Relaxed structures: Ni3Al with Pt on 2 of 15 Ni sites

The cell and atoms relaxed within their starting symmetry. The learned potential PET-MAD chose the sites of any additives.

The crystal (Al5Ni13Pt2), relaxed in r2SCAN:
{"group": "C2/m", "cell": {"a": 15.292, "b": 5.058, "c": 6.211, "beta": 106.24}, "sites": [["Al", "2d", 0, 0.5, 0.5], ["Al", "4i", 0.0985, 0, 0.9004], ["Al", "4i", 0.1972, 0.5, 0.2941], ["Ni", "2c", 0, 0, 0.5], ["Ni", "4e", 0.25, 0.25, 0], ["Ni", "4i", 0.0989, 0.5, 0.9032], ["Ni", "8j", 0.0463, 0.2534, 0.2003], ["Ni", "8j", 0.1448, 0.2507, 0.6074], ["Pt", "4i", 0.1997, 0, 0.3051]]}
